Relaxed structures: F-43m InP(110) on P63/mmc InGaO3(11-20)

3 cells of InP(110) on 1 of InGaO3(11-20), with [001] along [1-100]; the film is strained by −2.3% and −3.7% in the plane and +2.3% along its normal. The learned potential PET-MAD placed the film on the substrate, for up to three pairs of terminations. DFT then relaxed up to 6 Å on each side of the interface, with the rest of the substrate held and the rest of the film rigid, and the same atoms of each slab alone.

The interface (22 Ga, 55 In, 66 O and 33 P atoms), relaxed in r2SCAN+rVV10:
176
Lattice="5.753 0 0 0 12.0271 0 0 0 53.76" pbc="T T F"
O 3.847 4.84 6.606
O 1.907 10.853 6.61
O 4.141 1.071 6.654
O 0.245 3.335 6.713
O 1.613 7.084 6.654
O 5.511 9.346 6.711
In 0.028 5.654 6.811
In 5.726 11.667 6.811
Ga 4.187 2.96 6.887
Ga 1.568 8.974 6.886
In 2.872 0.064 8.23
In 2.881 6.08 8.229
O 4.788 7.021 8.25
O 0.965 1.006 8.25
Ga 1.085 2.981 8.342
Ga 4.669 8.995 8.341
O 2.98 2.9 8.355
O 2.774 8.911 8.355
O 1.109 4.961 8.515
O 4.646 10.973 8.514
In 5.741 0.053 10.021
O 3.823 1.057 10.025
O 0.05 2.939 9.976
Ga 3.882 3.018 10.037
O 3.876 4.973 9.971
In 0.012 6.068 10.021
O 1.93 7.071 10.025
Ga 1.872 9.032 10.037
O 5.703 8.95 9.975
O 1.877 10.986 9.971
In 2.877 0 11.658
O 0.959 1.052 11.658
Ga 0.959 3.007 11.658
O 2.877 3.007 11.658
O 0.959 4.962 11.658
In 2.877 6.014 11.658
O 4.794 7.065 11.658
O 2.877 9.02 11.658
Ga 4.794 9.02 11.658
O 4.794 10.976 11.658
In 0 0 13.319
O 3.835 1.052 13.319
O 0 3.007 13.319
Ga 3.835 3.007 13.319
O 3.835 4.962 13.319
In 0 6.014 13.319
O 1.918 7.065 13.319
O 0 9.02 13.319
Ga 1.918 9.02 13.319
O 1.918 10.976 13.319
In 2.877 0 14.98
O 0.959 1.052 14.98
Ga 0.959 3.007 14.98
O 2.877 3.007 14.98
O 0.959 4.962 14.98
In 2.877 6.014 14.98
O 4.794 7.065 14.98
O 2.877 9.02 14.98
Ga 4.794 9.02 14.98
O 4.794 10.976 14.98
In 0 0 16.64
O 3.835 1.052 16.64
O 0 3.007 16.64
Ga 3.835 3.007 16.64
O 3.835 4.962 16.64
In 0 6.014 16.64
O 1.918 7.065 16.64
O 0 9.02 16.64
Ga 1.918 9.02 16.64
O 1.918 10.976 16.64
In 2.877 0 18.301
O 0.959 1.052 18.301
Ga 0.959 3.007 18.301
O 2.877 3.007 18.301
O 0.959 4.962 18.301
In 2.877 6.014 18.301
O 4.794 7.065 18.301
O 2.877 9.02 18.301
Ga 4.794 9.02 18.301
O 4.794 10.976 18.301
O 0.01 2.912 19.93
Ga 3.881 2.977 19.874
O 3.915 4.943 19.858
O 5.742 8.963 19.945
In 0.022 0.057 19.991
O 3.832 1.003 20.003
In 5.734 6.096 20.027
O 1.933 7.066 20.006
Ga 1.939 8.993 19.951
O 1.888 10.975 20.005
O 2.919 3.157 21.469
O 0.937 4.984 21.531
O 3.01 9.152 21.535
Ga 0.976 3.075 21.555
In 2.834 5.639 21.599
Ga 4.877 9.161 21.574
O 1.034 1.093 21.66
In 2.889 11.991 21.726
O 4.474 6.829 21.822
O 4.921 11.058 21.82
O 0.386 8.513 22.756
Ga 3.921 2.967 23.103
O 0.001 3.116 23.142
Ga 2.058 9.156 23.161
O 3.744 1.157 23.282
In 5.73 0.364 23.382
O 2.022 10.977 23.501
O 3.03 4.397 23.797
In 4.926 7.089 23.851
O 3.004 7.954 24.193
In 1.393 3.68 24.905
P 0.652 1.369 25.609
P 0.287 5.777 25.637
P 0.215 9.522 25.639
In 2.002 11.297 25.757
In 1.901 7.677 26.027
P 3.112 3.492 27.444
In 4.785 1.605 27.625
In 4.692 5.387 27.797
P 3.454 11.5 27.781
In 4.955 9.513 27.91
P 3.415 7.534 27.959
P 0.41 1.535 29.809
In 2.045 3.462 29.779
P 0.445 5.426 29.853
In 1.975 11.601 29.859
In 1.903 7.451 29.953
P 0.557 9.542 29.984
In 4.843 1.493 32.002
P 3.34 3.498 32.002
In 4.843 5.502 32.002
P 3.34 7.507 32.002
In 4.843 9.511 32.002
P 3.34 11.517 32.002
P 0.464 1.494 34.131
In 1.966 3.497 34.131
P 0.464 5.503 34.131
In 1.966 7.507 34.131
P 0.464 9.512 34.131
In 1.966 11.515 34.131
In 4.843 1.493 36.26
P 3.34 3.498 36.26
In 4.843 5.502 36.26
P 3.34 7.507 36.26
In 4.843 9.511 36.26
P 3.34 11.517 36.26
P 0.464 1.494 38.389
In 1.966 3.497 38.389
P 0.464 5.503 38.389
In 1.966 7.507 38.389
P 0.464 9.512 38.389
In 1.966 11.515 38.389
In 4.843 1.493 40.518
P 3.34 3.498 40.518
In 4.843 5.502 40.518
P 3.34 7.507 40.518
In 4.843 9.511 40.518
P 3.34 11.517 40.518
In 1.942 3.5 42.608
In 1.942 7.509 42.608
In 1.942 11.518 42.608
P 0.432 1.495 42.67
P 0.432 5.504 42.67
P 0.432 9.513 42.67
P 3.334 3.499 44.735
P 3.334 7.508 44.735
P 3.334 11.517 44.735
In 4.839 1.494 44.858
In 4.839 5.503 44.858
In 4.839 9.512 44.858
In 1.544 3.502 46.465
In 1.544 7.511 46.465
In 1.544 11.521 46.465
P 0.262 1.497 47.149
P 0.262 5.506 47.149
P 0.262 9.515 47.149

The strained slab of F-43m InP(110) alone (33 In and 33 P atoms), relaxed in r2SCAN+rVV10:
66
Lattice="5.753 0 0 0 12.0271 0 0 0 35.84" pbc="T T F"
P 0.261 1.486 7.018
P 0.261 5.495 7.018
P 0.26 9.504 7.018
In 1.552 3.49 7.704
In 1.552 7.5 7.704
In 1.551 11.509 7.704
In 4.857 1.485 9.306
In 4.857 5.494 9.306
In 4.857 9.503 9.306
P 3.346 3.489 9.444
P 3.345 7.498 9.444
P 3.345 11.507 9.444
P 0.436 1.485 11.503
P 0.436 5.494 11.503
P 0.436 9.503 11.503
In 1.949 3.49 11.566
In 1.949 7.499 11.567
In 1.949 11.508 11.567
In 4.849 1.483 13.662
P 3.347 3.489 13.662
In 4.849 5.492 13.662
P 3.347 7.498 13.662
In 4.849 9.502 13.662
P 3.347 11.507 13.662
P 0.471 1.484 15.791
In 1.973 3.488 15.791
P 0.471 5.493 15.791
In 1.973 7.497 15.791
P 0.471 9.502 15.791
In 1.973 11.506 15.791
In 4.849 1.483 17.92
P 3.347 3.489 17.92
In 4.849 5.492 17.92
P 3.347 7.498 17.92
In 4.849 9.502 17.92
P 3.347 11.507 17.92
P 0.471 1.484 20.049
In 1.973 3.488 20.049
P 0.471 5.493 20.049
In 1.973 7.497 20.049
P 0.471 9.502 20.049
In 1.973 11.506 20.049
In 4.849 1.483 22.177
P 3.347 3.489 22.178
In 4.849 5.492 22.177
P 3.347 7.498 22.178
In 4.849 9.502 22.177
P 3.347 11.507 22.178
P 0.439 1.486 24.33
In 1.949 3.491 24.268
P 0.439 5.495 24.33
In 1.949 7.5 24.268
P 0.439 9.504 24.33
In 1.949 11.509 24.268
P 3.341 3.489 26.395
P 3.341 7.498 26.395
P 3.341 11.508 26.395
In 4.846 1.485 26.518
In 4.846 5.494 26.518
In 4.846 9.503 26.518
In 1.551 3.493 28.125
In 1.551 7.502 28.125
In 1.551 11.511 28.125
P 0.269 1.487 28.808
P 0.269 5.496 28.808
P 0.269 9.505 28.808
